Tetragonal Cs4Na3LiSe4 from first principles

Cs4Na3LiSe4 was built from RbNaSe (P4/nmm; itself a constructed crystal) by replacing Rb by Cs, then replacing 25% of the Na by Li in an ordered pattern.

Method
We optimised the atoms and lattice with plane-wave r2SCAN in our DFT code, keeping the symmetry. We then ran the hybrid HSE06 (VASP) on the result. For comparison we relaxed it with PBEsol (our DFT code).

Computing times, on virtual CPUs of a shared AMD EPYC server
Method | k-points | One run
r2SCAN (our DFT code) | 4×4×4 | 69 s on 1 CPU
PBEsol (our DFT code) | 4×4×4 | 37 s on 1 CPU
mBJ (VASP) | 4×4×4 | not given
HSE06 (VASP) | 2×2×2 | not given
One run is the wall time to compute the 12-atom cell from scratch, at fixed geometry with those k-points, plus any analysis of its bands, orbitals and charges, which differs between methods.

Structure
The crystal is tetragonal (I-42m). Its primitive cell in POSCAR format:
Cs4Na3LiSe4
1.0
-4.933 4.933 0
-4.933 -4.933 0
4.933 0 8.0468
Li Na Se Cs
1 3 4 4
Direct
0 0 0
0.5 0.5 0
0 0.5 0
0.5 0 0
0.1466 0.1466 0.8125
0.6659 0.6659 0.8125
0.3341 0.8534 0.1875
0.8534 0.3341 0.1875
0.9228 0.9228 0.3465
0.4237 0.4237 0.3465
0.5763 0.0772 0.6535
0.0772 0.5763 0.6535

Properties
Property | Method and value
Band gap (eV) | r2SCAN gives 2.79, HSE06 gives 3.11, PBEsol gives 2.21
Formation energy (eV/atom) | r2SCAN gives −1.330, PBEsol gives −1.130
Volume per atom (Å³) | r2SCAN gives 32.64, PBEsol gives 31.49
Mean static permittivity | r2SCAN gives 8.9, PBEsol gives 9.6
Bulk modulus (GPa) | PBEsol gives 20

In r2SCAN the gap is indirect; the valence edge is mainly Se p; the conduction edge is mainly Cs s and Se s. mBJ in the program VASP disagrees on the band gap, giving 3.90 eV.

Stability
At 0 K, r2SCAN finds no imaginary vibration at the zone centre. Its r2SCAN energy of mixing from CsNaSe and CsLiSe in the P4/nmm structure is +9 meV/atom.